Relaxed structures from a DFT study of these cases:
- tricarbonyl(2,3-dimethylbutadiene)ruthenium adsorbed on a full inhibitor layer of aniline (bound by aniline → C6H6N* + ½ H2; 5.4 per nm²) on bare Cu(111)
- tricarbonyl(2,3-dimethylbutadiene)ruthenium adsorbed on a full inhibitor layer of aniline (bound by aniline → C6H6N* + ½ H2; 5.4 per nm²), less one molecule per cell, on bare Cu(111)

They can include metastable forms and reference structures, such as a clean host or a free molecule. Learned potentials proposed many of the starting structures, and made any amorphous part.

A slab (C51Cu108H52N7O3Ru), relaxed in r2SCAN+rVV10 with the first 54 atoms held:
222
Lattice="13.0813 0 0 -6.5407 11.3288 0 0 0 32.5" pbc="T T F"
Cu 2.907 0 6
Cu 7.267 0 6
Cu 11.628 0 6
Cu 0.727 1.259 6
Cu 5.087 1.259 6
Cu 9.448 1.259 6
Cu -1.454 2.518 6
Cu 2.907 2.518 6
Cu 7.267 2.518 6
Cu 0.727 3.776 6
Cu 5.087 3.776 6
Cu 9.448 3.776 6
Cu -1.454 5.035 6
Cu 2.907 5.035 6
Cu 7.267 5.035 6
Cu -3.634 6.294 6
Cu 0.727 6.294 6
Cu 5.087 6.294 6
Cu -1.454 7.553 6
Cu 2.907 7.553 6
Cu 7.267 7.553 6
Cu -3.634 8.811 6
Cu 0.727 8.811 6
Cu 5.087 8.811 6
Cu -5.814 10.07 6
Cu -1.453 10.07 6
Cu 2.907 10.07 6
Cu 1.454 0 8.056
Cu 5.814 0 8.056
Cu 10.174 0 8.056
Cu -0.727 1.259 8.056
Cu 3.634 1.259 8.056
Cu 7.994 1.259 8.056
Cu 1.454 2.518 8.056
Cu 5.814 2.518 8.056
Cu 10.174 2.518 8.056
Cu -0.727 3.776 8.056
Cu 3.634 3.776 8.056
Cu 7.994 3.776 8.056
Cu -2.907 5.035 8.056
Cu 1.454 5.035 8.056
Cu 5.814 5.035 8.056
Cu -0.727 6.294 8.056
Cu 3.634 6.294 8.056
Cu 7.994 6.294 8.056
Cu -2.907 7.553 8.056
Cu 1.454 7.553 8.056
Cu 5.814 7.553 8.056
Cu -5.087 8.811 8.056
Cu -0.727 8.811 8.056
Cu 3.634 8.811 8.056
Cu -2.907 10.07 8.056
Cu 1.454 10.07 8.056
Cu 5.814 10.07 8.056
Cu 6.538 1.203 10.098
Cu 10.895 1.226 10.068
Cu 2.173 1.276 10.114
Cu -0.004 2.482 10.101
Cu 4.351 2.495 10.084
Cu 8.714 2.514 10.062
Cu 2.171 3.775 10.102
Cu 6.491 3.751 10.093
Cu 10.904 3.76 10.068
Cu 4.315 5 10.13
Cu 8.732 5.038 10.089
Cu 0.008 5.058 10.085
Cu -2.211 6.293 10.108
Cu 2.185 6.313 10.134
Cu 6.551 6.283 10.087
Cu 4.355 7.538 10.091
Cu -2.184 8.798 10.082
Cu 2.172 8.795 10.11
Cu 4.387 10.025 10.09
Cu -4.364 10.055 10.117
Cu -6.522 11.314 10.104
Cu -2.224 11.303 10.127
Cu 2.151 11.319 10.072
Cu -4.359 7.562 10.159
Cu 0.029 7.556 10.161
Cu 6.527 8.743 10.18
Cu -0.026 10.048 10.153
Cu 7.257 4.942 12.036
Cu 5.106 6.228 12.042
Cu 2.945 10.135 12.011
Cu 5.105 1.211 12.069
Cu 9.454 1.269 12.079
Cu 7.284 2.467 12.054
Cu 11.597 2.486 12.098
Cu 2.948 2.581 12.14
Cu 0.669 3.74 12.056
Cu 9.467 3.736 12.09
Cu -1.479 5.005 12.067
Cu -1.429 7.513 12.081
Cu 7.228 9.996 12.098
Cu 5.086 11.319 12.091
Cu 2.797 0.089 12.164
Cu 0.669 1.272 12.239
Cu 5.111 3.735 12.233
Cu 2.791 5.099 12.178
Cu -3.602 6.27 12.234
Cu 2.988 7.603 12.178
Cu -3.591 8.827 12.182
Cu -1.499 10.048 12.167
Cu 0.692 6.318 12.25
Cu 7.298 7.417 12.295
Cu 0.792 8.831 12.257
Cu 5.131 8.763 12.295
Cu 0.732 11.327 12.256
N 1.815 0.773 13.831
N 3.966 3.274 13.795
H 8.177 4.114 13.774
N -2.617 9.632 13.803
N 1.641 5.775 13.9
N 8.486 6.798 13.905
N 3.977 8.211 13.86
N 0.754 10.158 13.87
H -0.525 4.143 13.954
H 5.344 5.84 14.014
H -5.337 9.498 14.021
H -3.064 10.523 14.024
H 9.514 0.361 14.134
H 3.375 4.054 14.087
H 2.225 1.631 14.19
H 6.204 1.793 14.239
H 2.273 6.497 14.24
H 3.526 9.062 14.195
H -0.174 9.878 14.185
H -1.528 7.189 14.289
H -4.297 7.693 14.286
C 8.364 4.509 14.783
C 1.172 0.133 14.902
C -0.081 4.351 14.932
C -5.675 10.1 14.869
C 4.363 2.632 14.985
C 1.032 5.198 15.021
C 8.485 5.89 14.973
C 5.027 6.272 14.97
C 4.342 7.49 15.009
C -2.28 9.073 15.044
C 1.505 10.386 15.033
C 5.544 1.897 15.103
C 2.628 11.224 15.059
C -1.714 7.8 15.176
H 8.391 2.542 15.61
C 8.466 3.601 15.822
H -1.563 3.188 15.938
H 6.597 8.403 15.887
C 6.793 9.466 15.94
C 0.842 0.846 16.063
H 1.062 1.903 16.113
C 3.582 2.804 16.136
H 2.677 3.393 16.068
C -0.681 3.808 16.059
H 5.906 4.656 16.062
C 5.365 5.591 16.13
H -2.953 10.808 16.139
H 10.68 0.857 16.225
C -2.527 9.812 16.217
C 9.813 0.206 16.25
C 5.941 1.393 16.334
C 1.52 5.476 16.311
C 8.663 6.329 16.295
C 4.023 8.005 16.274
H 3.526 8.961 16.337
H 0.24 9.156 16.263
C 1.086 9.83 16.255
H 6.883 0.87 16.414
H 2.377 6.129 16.42
C -1.427 7.279 16.427
H -1.03 6.279 16.502
H 8.756 7.393 16.492
C 0.224 0.216 17.131
C 8.668 4.052 17.121
C 6.459 10.19 17.077
C -0.174 4.078 17.326
C 8.757 5.423 17.341
C 3.974 2.29 17.361
C 0.933 4.917 17.437
C 5.028 6.11 17.375
C 4.362 7.329 17.436
C 1.712 10.165 17.445
C 5.165 1.583 17.471
C -2.216 9.293 17.463
C 2.807 11.028 17.459
C -1.666 8.02 17.579
H 8.751 3.347 17.94
H 5.96 9.705 17.905
H -0.027 0.798 18.013
H 3.346 2.453 18.228
H -0.646 3.66 18.208
H 5.291 5.563 18.272
H 8.915 5.8 18.345
H -2.404 9.9 18.343
H 5.49 1.187 18.426
H 1.346 5.151 18.412
H 4.092 7.768 18.393
H 1.342 9.737 18.371
H 3.302 11.28 18.389
H -1.425 7.6 18.55
H 7.137 7.915 18.744
H -4.163 8.09 19.035
C 7.934 7.992 19.476
O 2.501 0.511 19.722
H 5.738 6.685 20.247
C -4.544 10.949 20.235
H 6.835 5.341 20.527
H -2.841 8.393 20.465
O 4.843 9.953 20.546
C 7.745 7.26 20.698
C 5.948 9.771 20.801
C 6.568 6.347 20.867
Ru -5.285 9.437 21.135
C -3.34 8.437 21.425
C 8.696 7.499 21.733
H 6.226 6.275 21.897
H -2.7 8.733 22.248
C -5.337 10.177 22.897
H 9.099 5.882 23.061
C 8.609 6.861 23.087
H 7.585 6.712 23.423
H -3.951 7.467 23.828
O -5.34 10.61 23.959

A slab (C51Cu108H52N7O3Ru), relaxed in r2SCAN+rVV10 with the first 54 atoms held:
222
Lattice="13.0813 0 0 -6.5407 11.3288 0 0 0 32.5" pbc="T T F"
Cu 2.907 0 6
Cu 7.267 0 6
Cu 11.628 0 6
Cu 0.727 1.259 6
Cu 5.087 1.259 6
Cu 9.448 1.259 6
Cu -1.454 2.518 6
Cu 2.907 2.518 6
Cu 7.267 2.518 6
Cu 0.727 3.776 6
Cu 5.087 3.776 6
Cu 9.448 3.776 6
Cu -1.454 5.035 6
Cu 2.907 5.035 6
Cu 7.267 5.035 6
Cu -3.634 6.294 6
Cu 0.727 6.294 6
Cu 5.087 6.294 6
Cu -1.454 7.553 6
Cu 2.907 7.553 6
Cu 7.267 7.553 6
Cu -3.634 8.811 6
Cu 0.727 8.811 6
Cu 5.087 8.811 6
Cu -5.814 10.07 6
Cu -1.453 10.07 6
Cu 2.907 10.07 6
Cu 1.454 0 8.056
Cu 5.814 0 8.056
Cu 10.174 0 8.056
Cu -0.727 1.259 8.056
Cu 3.634 1.259 8.056
Cu 7.994 1.259 8.056
Cu 1.454 2.518 8.056
Cu 5.814 2.518 8.056
Cu 10.174 2.518 8.056
Cu -0.727 3.776 8.056
Cu 3.634 3.776 8.056
Cu 7.994 3.776 8.056
Cu -2.907 5.035 8.056
Cu 1.454 5.035 8.056
Cu 5.814 5.035 8.056
Cu -0.727 6.294 8.056
Cu 3.634 6.294 8.056
Cu 7.994 6.294 8.056
Cu -2.907 7.553 8.056
Cu 1.454 7.553 8.056
Cu 5.814 7.553 8.056
Cu -5.087 8.811 8.056
Cu -0.727 8.811 8.056
Cu 3.634 8.811 8.056
Cu -2.907 10.07 8.056
Cu 1.454 10.07 8.056
Cu 5.814 10.07 8.056
Cu 6.538 1.204 10.098
Cu 10.895 1.226 10.069
Cu 2.173 1.277 10.113
Cu -0.004 2.482 10.101
Cu 4.351 2.495 10.084
Cu 8.714 2.514 10.062
Cu 2.171 3.775 10.101
Cu 6.491 3.751 10.093
Cu 10.904 3.76 10.068
Cu 4.315 5 10.13
Cu 8.732 5.038 10.089
Cu 0.008 5.058 10.085
Cu -2.212 6.292 10.108
Cu 2.185 6.313 10.134
Cu 6.551 6.283 10.087
Cu 4.355 7.538 10.091
Cu -2.184 8.798 10.081
Cu 2.172 8.795 10.111
Cu 4.387 10.025 10.09
Cu -4.364 10.055 10.116
Cu -6.522 11.313 10.104
Cu -2.224 11.304 10.126
Cu 2.151 11.319 10.072
Cu -4.359 7.562 10.159
Cu 0.029 7.557 10.161
Cu 6.527 8.743 10.18
Cu -0.026 10.048 10.153
Cu 7.257 4.942 12.038
Cu 5.105 6.228 12.042
Cu 2.944 10.136 12.012
Cu 5.105 1.211 12.069
Cu 9.454 1.269 12.079
Cu 7.285 2.467 12.055
Cu 11.597 2.487 12.098
Cu 2.948 2.582 12.14
Cu 0.669 3.741 12.057
Cu 9.467 3.736 12.09
Cu -1.479 5.006 12.067
Cu -1.43 7.514 12.081
Cu 7.228 9.996 12.1
Cu 5.086 11.319 12.092
Cu 2.798 0.089 12.161
Cu 0.67 1.274 12.236
Cu 5.112 3.734 12.234
Cu 2.79 5.099 12.178
Cu -3.603 6.268 12.236
Cu 2.987 7.603 12.178
Cu -3.592 8.826 12.179
Cu -1.499 10.047 12.166
Cu 7.272 -0.001 12.256
Cu 0.691 6.319 12.251
Cu 7.297 7.417 12.295
Cu 0.791 8.832 12.258
Cu 5.13 8.764 12.296
N 1.819 0.773 13.825
N 3.968 3.273 13.795
H 8.189 4.115 13.789
N -2.619 9.63 13.8
N 1.635 5.775 13.901
N 8.487 6.801 13.905
N 3.974 8.215 13.86
N 0.751 10.159 13.87
H -0.546 4.162 13.957
H 5.34 5.844 14.013
H -5.325 9.498 14.024
H -3.067 10.522 14.017
H 9.502 0.373 14.14
H 3.376 4.052 14.088
H 2.23 1.63 14.187
H 6.212 1.801 14.245
H 2.27 6.493 14.242
H 3.522 9.066 14.194
H -0.177 9.879 14.183
H -1.528 7.19 14.3
H -4.293 7.696 14.282
C 8.365 4.517 14.796
C 1.166 0.138 14.893
C -0.097 4.363 14.935
C -5.677 10.103 14.864
C 4.363 2.629 14.986
C 1.023 5.2 15.023
C 8.482 5.899 14.979
C 5.021 6.274 14.968
C 4.336 7.492 15.008
C -2.284 9.077 15.044
C 1.499 10.388 15.034
C 5.548 1.9 15.105
C 2.618 11.231 15.064
C -1.718 7.805 15.184
H 8.39 2.557 15.639
C 8.462 3.617 15.844
H -1.586 3.21 15.942
H 6.589 8.41 15.883
C 6.78 9.475 15.931
C 0.819 0.858 16.045
H 1.032 1.915 16.089
C 3.576 2.792 16.134
H 2.667 3.376 16.063
C -0.698 3.822 16.062
H 5.896 4.655 16.059
C 5.355 5.59 16.128
H -2.958 10.819 16.127
H 10.662 0.871 16.235
C -2.534 9.823 16.211
C 9.799 0.214 16.257
C 5.943 1.395 16.337
C 1.518 5.469 16.311
C 8.651 6.349 16.299
C 4.016 8.006 16.274
H 3.52 8.962 16.337
H 0.238 9.149 16.259
C 1.08 9.828 16.255
H 6.888 0.878 16.419
H 2.382 6.114 16.42
C -1.435 7.291 16.439
H -1.037 6.293 16.521
H 8.742 7.414 16.489
C 0.19 0.233 17.108
C 8.654 4.078 17.14
C 6.43 10.204 17.06
C -0.184 4.083 17.328
C 3.966 2.278 17.359
C 0.931 4.911 17.437
C 8.741 5.45 17.352
C 5.015 6.107 17.373
C 4.351 7.327 17.435
C 1.703 10.162 17.446
C 5.162 1.579 17.472
C -2.229 9.311 17.462
C 2.794 11.031 17.464
C -1.679 8.038 17.587
H 5.923 9.723 17.886
H -0.074 0.82 17.982
H 8.734 3.378 17.965
H 3.333 2.434 18.224
H -0.656 3.667 18.21
H 5.275 5.557 18.269
H -2.42 9.923 18.337
H 5.487 1.184 18.427
H 1.35 5.138 18.412
H 8.893 5.836 18.353
H 4.08 7.765 18.392
H 1.334 9.73 18.37
H 3.286 11.283 18.395
H -1.444 7.624 18.561
H 7.097 7.923 18.733
H -4.209 8.151 19.021
C 7.892 8.024 19.465
O 2.349 0.564 19.739
H 5.737 6.644 20.242
C -4.682 10.991 20.247
H 6.883 5.333 20.478
H -2.898 8.501 20.457
O 4.725 9.812 20.533
C 7.729 7.277 20.682
C 6.586 6.321 20.844
C 5.838 9.696 20.796
Ru -5.384 9.449 21.133
C -3.401 8.524 21.415
C 8.671 7.545 21.718
H 6.258 6.215 21.876
H -2.774 8.841 22.241
C -5.484 10.147 22.91
H 9.136 5.939 23.039
C 8.609 6.898 23.069
H 7.591 6.708 23.404
H -3.975 7.52 23.812
O -5.519 10.546 23.985

A slab (C51Cu108H52N7O3Ru), relaxed in r2SCAN+rVV10 with the first 54 atoms held:
222
Lattice="13.0813 0 0 -6.5407 11.3288 0 0 0 32.5" pbc="T T F"
Cu 2.907 0 6
Cu 7.267 0 6
Cu 11.628 0 6
Cu 0.727 1.259 6
Cu 5.087 1.259 6
Cu 9.448 1.259 6
Cu -1.454 2.518 6
Cu 2.907 2.518 6
Cu 7.267 2.518 6
Cu 0.727 3.776 6
Cu 5.087 3.776 6
Cu 9.448 3.776 6
Cu -1.454 5.035 6
Cu 2.907 5.035 6
Cu 7.267 5.035 6
Cu -3.634 6.294 6
Cu 0.727 6.294 6
Cu 5.087 6.294 6
Cu -1.454 7.553 6
Cu 2.907 7.553 6
Cu 7.267 7.553 6
Cu -3.634 8.811 6
Cu 0.727 8.811 6
Cu 5.087 8.811 6
Cu -5.814 10.07 6
Cu -1.453 10.07 6
Cu 2.907 10.07 6
Cu 1.454 0 8.056
Cu 5.814 0 8.056
Cu 10.174 0 8.056
Cu -0.727 1.259 8.056
Cu 3.634 1.259 8.056
Cu 7.994 1.259 8.056
Cu 1.454 2.518 8.056
Cu 5.814 2.518 8.056
Cu 10.174 2.518 8.056
Cu -0.727 3.776 8.056
Cu 3.634 3.776 8.056
Cu 7.994 3.776 8.056
Cu -2.907 5.035 8.056
Cu 1.454 5.035 8.056
Cu 5.814 5.035 8.056
Cu -0.727 6.294 8.056
Cu 3.634 6.294 8.056
Cu 7.994 6.294 8.056
Cu -2.907 7.553 8.056
Cu 1.454 7.553 8.056
Cu 5.814 7.553 8.056
Cu -5.087 8.811 8.056
Cu -0.727 8.811 8.056
Cu 3.634 8.811 8.056
Cu -2.907 10.07 8.056
Cu 1.454 10.07 8.056
Cu 5.814 10.07 8.056
Cu 6.544 1.212 10.1
Cu 10.91 1.245 10.107
Cu 2.144 1.287 10.118
Cu -0.037 2.492 10.107
Cu 4.335 2.496 10.099
Cu 8.717 2.52 10.059
Cu 10.916 3.731 10.102
Cu 2.175 3.76 10.118
Cu 6.477 3.752 10.103
Cu 0.004 5.041 10.084
Cu 4.312 4.996 10.128
Cu 8.729 5.039 10.092
Cu -2.214 6.286 10.1
Cu 2.187 6.304 10.126
Cu 6.553 6.28 10.093
Cu 0.03 7.547 10.148
Cu 4.358 7.539 10.079
Cu -2.185 8.797 10.087
Cu 2.183 8.792 10.096
Cu -4.367 10.032 10.072
Cu -0.012 10.046 10.148
Cu 4.408 10.064 10.124
Cu -2.183 11.301 10.066
Cu 2.159 11.324 10.061
Cu 6.542 11.31 10.095
Cu -4.357 7.555 10.17
Cu 6.527 8.74 10.166
Cu 2.855 0.027 11.997
Cu 9.425 1.287 12.04
Cu 0.671 3.72 12.041
Cu -1.48 5.021 12.041
Cu 5.103 6.21 12.042
Cu 2.939 10.143 11.998
Cu 5.098 1.203 12.053
Cu 7.27 2.483 12.068
Cu 9.46 3.747 12.064
Cu 7.241 4.942 12.056
Cu -1.427 7.52 12.071
Cu 7.282 9.987 12.075
Cu 7.267 0.006 12.242
Cu 11.614 0.028 12.186
Cu 0.723 1.227 12.177
Cu 2.798 5.054 12.172
Cu -3.609 6.275 12.248
Cu 0.701 6.305 12.231
Cu 2.981 7.571 12.152
Cu 5.123 8.746 12.239
Cu -3.595 8.839 12.204
Cu 0.799 8.823 12.219
Cu -1.49 10.052 12.157
Cu 2.893 2.456 12.266
Cu 5.057 3.715 12.256
Cu 7.288 7.433 12.308
N 12.462 0.969 13.71
N 3.924 8.202 13.831
N -2.661 9.723 13.807
H -0.834 1.944 13.908
N 3.924 3.226 13.851
H 8.189 4.196 13.889
H -0.656 4.328 13.918
N 1.626 5.768 13.897
N 8.49 6.88 13.918
N 0.817 10.189 13.858
H -3.091 10.625 14.017
H 3.275 3.968 14.121
H 5.231 5.807 14.068
H 3.43 9.039 14.136
H 9.491 0.518 14.157
H 2.294 6.456 14.235
H -0.081 9.82 14.168
H 6.174 1.766 14.265
H -1.68 7.247 14.316
H -4.325 7.802 14.258
H 5.737 9.735 14.258
C -0.054 0.344 14.808
C -0.204 4.476 14.907
C 8.367 4.628 14.88
C 0.976 5.233 15.007
C 8.498 6.016 15.017
C 4.999 6.316 15.009
C 4.339 7.55 15.004
C -2.233 9.211 15.037
C 6.37 10.273 14.955
C 1.543 10.451 15.02
C 9.156 0.028 15.072
C 4.369 2.651 15.051
C 5.566 1.933 15.156
C -1.741 7.908 15.184
H 0.787 2.114 15.709
C 0.668 1.042 15.793
H 8.371 2.704 15.794
H -1.795 3.453 15.909
C 8.459 3.77 15.962
C -0.854 3.981 16.028
C 6.977 9.587 15.984
H 6.855 8.512 16.055
H -2.632 11.048 16.083
C 3.641 2.872 16.231
H 2.715 3.431 16.175
H 5.902 4.754 16.157
C 5.382 5.703 16.194
C 4.092 8.149 16.249
H 0.364 9.101 16.203
C 1.148 9.845 16.228
C -2.303 10.019 16.186
C 9.744 0.374 16.283
H 10.547 1.105 16.294
C 1.476 5.465 16.305
C 8.693 6.503 16.321
H 3.613 9.116 16.275
H 6.976 0.985 16.449
C 6.033 1.508 16.392
H 2.381 6.053 16.422
C -1.407 7.416 16.435
H -1.084 6.392 16.525
H -4.255 7.568 16.472
C 1.291 0.361 16.84
C -5.338 10.273 16.948
C 8.66 4.269 17.244
C -0.329 4.194 17.3
C 0.841 4.942 17.421
C 8.768 5.647 17.409
C 5.115 6.303 17.419
C 4.467 7.534 17.433
C -1.959 9.522 17.433
C 1.712 10.214 17.433
H 1.969 0.912 17.484
C 4.116 2.455 17.464
C 2.736 11.16 17.476
C 5.324 1.772 17.558
C -1.524 8.208 17.573
H -4.676 9.728 17.609
H 8.733 3.597 18.091
H -0.843 3.814 18.173
H 5.426 5.822 18.339
H 1.34 9.755 18.344
H -2.022 10.179 18.295
Cu 6.37 10.99 18.275
H 9.699 0.152 18.417
H 3.543 2.689 18.357
H 1.263 5.137 18.401
H 8.926 6.069 18.395
H 4.256 8.034 18.373
H 5.715 1.455 18.518
H -1.268 7.804 18.545
O 11.36 1.836 19.337
C 11.873 0.797 19.473
O 7.21 8.165 19.505
C 6.696 9.144 19.82
H 3.197 9.654 19.775
H 8.793 0.422 20.369
C 3.806 9.615 20.67
Ru 5.8 10.608 20.714
H 3.969 8.616 21.054
C 0.8 0.222 21.315
C 9.257 0.495 21.352
H 9.68 1.494 21.46
C 3.723 10.733 21.557
O 1.715 0.752 21.759
H 8.465 0.387 22.098
H 5.249 8.668 22.552
C 4.692 10.792 22.602
C 5.614 9.684 22.657
H 11.049 1.557 23.128
H 6.44 9.781 23.354
C 11.306 0.599 23.576
H 12.307 0.673 24.002
H 10.611 0.421 24.403

A slab (C51Cu108H52N7O3Ru), relaxed in r2SCAN+rVV10 with the first 54 atoms held:
222
Lattice="13.0813 0 0 -6.5407 11.3288 0 0 0 32.5" pbc="T T F"
Cu 2.907 0 6
Cu 7.267 0 6
Cu 11.628 0 6
Cu 0.727 1.259 6
Cu 5.087 1.259 6
Cu 9.448 1.259 6
Cu -1.454 2.518 6
Cu 2.907 2.518 6
Cu 7.267 2.518 6
Cu 0.727 3.776 6
Cu 5.087 3.776 6
Cu 9.448 3.776 6
Cu -1.454 5.035 6
Cu 2.907 5.035 6
Cu 7.267 5.035 6
Cu -3.634 6.294 6
Cu 0.727 6.294 6
Cu 5.087 6.294 6
Cu -1.454 7.553 6
Cu 2.907 7.553 6
Cu 7.267 7.553 6
Cu -3.634 8.811 6
Cu 0.727 8.811 6
Cu 5.087 8.811 6
Cu -5.814 10.07 6
Cu -1.453 10.07 6
Cu 2.907 10.07 6
Cu 1.454 0 8.056
Cu 5.814 0 8.056
Cu 10.174 0 8.056
Cu -0.727 1.259 8.056
Cu 3.634 1.259 8.056
Cu 7.994 1.259 8.056
Cu 1.454 2.518 8.056
Cu 5.814 2.518 8.056
Cu 10.174 2.518 8.056
Cu -0.727 3.776 8.056
Cu 3.634 3.776 8.056
Cu 7.994 3.776 8.056
Cu -2.907 5.035 8.056
Cu 1.454 5.035 8.056
Cu 5.814 5.035 8.056
Cu -0.727 6.294 8.056
Cu 3.634 6.294 8.056
Cu 7.994 6.294 8.056
Cu -2.907 7.553 8.056
Cu 1.454 7.553 8.056
Cu 5.814 7.553 8.056
Cu -5.087 8.811 8.056
Cu -0.727 8.811 8.056
Cu 3.634 8.811 8.056
Cu -2.907 10.07 8.056
Cu 1.454 10.07 8.056
Cu 5.814 10.07 8.056
Cu 6.557 1.2 10.104
Cu 10.891 1.22 10.071
Cu 2.18 1.278 10.141
Cu 0.008 2.474 10.103
Cu 4.356 2.492 10.092
Cu 8.719 2.492 10.058
Cu 6.49 3.745 10.094
Cu 10.908 3.748 10.058
Cu 2.179 3.781 10.108
Cu -0.001 5.045 10.092
Cu 4.319 5.003 10.131
Cu 8.724 5.033 10.085
Cu -2.227 6.276 10.114
Cu 2.179 6.33 10.116
Cu 6.554 6.287 10.086
Cu 0.002 7.529 10.097
Cu 4.357 7.546 10.064
Cu -2.181 8.801 10.09
Cu 2.17 8.83 10.073
Cu 6.535 8.757 10.143
Cu 4.338 10.044 10.11
Cu -4.343 10.059 10.111
Cu -6.525 11.313 10.093
Cu -2.218 11.296 10.147
Cu 2.166 11.281 10.15
Cu -4.35 7.559 10.175
Cu -0.028 10.078 10.163
Cu 7.289 2.475 12.05
Cu 7.254 4.951 12.037
Cu 5.104 6.26 12.038
Cu 5.128 1.207 12.064
Cu 9.488 1.241 12.057
Cu 11.619 2.489 12.099
Cu 0.672 3.742 12.064
Cu 9.461 3.745 12.064
Cu -1.491 4.978 12.096
Cu -1.451 7.477 12.06
Cu 2.958 7.692 12.07
Cu 0.716 8.773 12.062
Cu 7.273 10.014 12.059
Cu 5.101 11.324 12.066
Cu 2.841 0.086 12.195
Cu 2.968 2.621 12.164
Cu 2.808 5.162 12.164
Cu 0.668 6.287 12.227
Cu -3.569 8.836 12.192
Cu 5.158 8.81 12.163
Cu 0.689 1.254 12.271
Cu 5.118 3.75 12.253
Cu 9.433 6.23 12.281
Cu 7.29 7.454 12.283
Cu -1.432 10.016 12.258
Cu 0.783 11.293 12.321
N 3.771 8.719 13.564
H 3.273 9.605 13.633
H 9.083 1.881 13.805
N 3.909 3.398 13.84
N 1.791 5.937 13.843
N 1.835 0.785 13.865
N 8.376 6.863 13.944
N -2.568 9.504 13.864
H 7.237 4.386 14.015
H 3.432 4.268 14.076
H 2.258 6.812 14.07
H -1.488 7.009 14.116
H 7.138 9.702 14.095
H 5.184 1.038 14.234
H 2.291 1.648 14.154
H -3.022 10.369 14.156
N 1.022 11.055 14.239
H 0.459 3.606 14.256
H 4.973 6.377 14.258
H -4.28 7.726 14.277
H 0.413 10.364 14.669
C 9.2 1.406 14.787
C 4.103 8.273 14.848
C 1.438 0.134 15.04
C 7.53 4.81 14.979
C 8.119 6.08 15.048
C -2.223 8.826 15.044
C -5.721 10.209 15.041
C 4.916 1.581 15.142
C 4.262 2.814 15.057
C 1.375 5.395 15.059
C 4.707 7.033 15.092
C -1.67 7.539 15.056
C 8.307 0.372 15.154
H 10.913 2.603 15.241
C 0.712 4.166 15.16
C 10.162 1.927 15.645
H 3.431 10.071 15.775
H 6.67 3.15 16.021
C 3.824 9.083 15.955
C 7.25 4.061 16.12
H 3.421 4.41 16.229
H -1.03 5.866 16.211
C -1.403 6.88 16.245
H 2.123 7.064 16.197
H 6.568 8.592 16.179
C 7.026 9.57 16.222
C 1.698 0.724 16.289
H 2.194 1.685 16.324
C 3.945 3.464 16.264
C 1.65 6.09 16.252
C 8.453 6.558 16.344
C -2.49 9.419 16.29
H -2.969 10.389 16.318
H 5.726 0.073 16.404
C 5.245 1.038 16.374
H -0.115 2.674 16.446
C 0.374 3.64 16.401
C 4.967 6.618 16.391
H -4.175 7.537 16.433
H 5.429 5.655 16.549
C 8.293 0.055 16.552
Cu 8.989 3.165 16.925
H 1.062 10.626 16.908
C 10.189 1.535 17.008
C 4.061 8.657 17.25
C 9.187 0.617 17.433
C 7.591 4.552 17.411
C 1.344 0.092 17.472
C 4.283 2.919 17.491
C 1.34 5.548 17.486
C 8.201 5.83 17.478
C 4.631 7.41 17.483
C -1.624 7.501 17.471
C -2.172 8.778 17.48
C -5.803 10.17 17.452
C 4.941 1.695 17.562
H 11.031 1.763 17.648
C 0.707 4.312 17.574
H 3.822 9.318 18.076
H 7.161 4.092 18.296
H 1.569 0.583 18.414
H 4.015 3.457 18.395
H 1.588 6.1 18.386
H 8.45 6.259 18.443
H -1.391 6.982 18.394
H -2.39 9.28 18.418
H 7.009 9.662 18.371
H 9.165 0.313 18.474
H 5.197 1.249 18.516
H 0.491 3.88 18.543
H 4.827 7.064 18.491
H -1.75 3.81 18.823
H -0.559 2.246 19.247
H 10.017 4.828 19.546
C 10.628 3.938 19.637
H 7.986 2.316 19.86
C -0.822 1.862 20.225
C 10.017 2.805 20.281
H -0.142 1.101 20.59
C 10.877 1.711 20.595
C 8.562 2.82 20.645
H 3.519 11.068 20.601
H 8.197 3.845 20.712
O 1.039 5.32 20.973
C 0.129 4.662 21.198
C 10.41 0.486 21.322
Ru -1.389 3.547 21.531
H 8.351 2.317 21.588
H 11.234 0.033 21.873
H 9.597 0.684 22.018
C -2.447 4.806 22.504
C -0.755 2.68 23.112
O -3.114 5.561 23.05
O -0.379 2.126 24.041
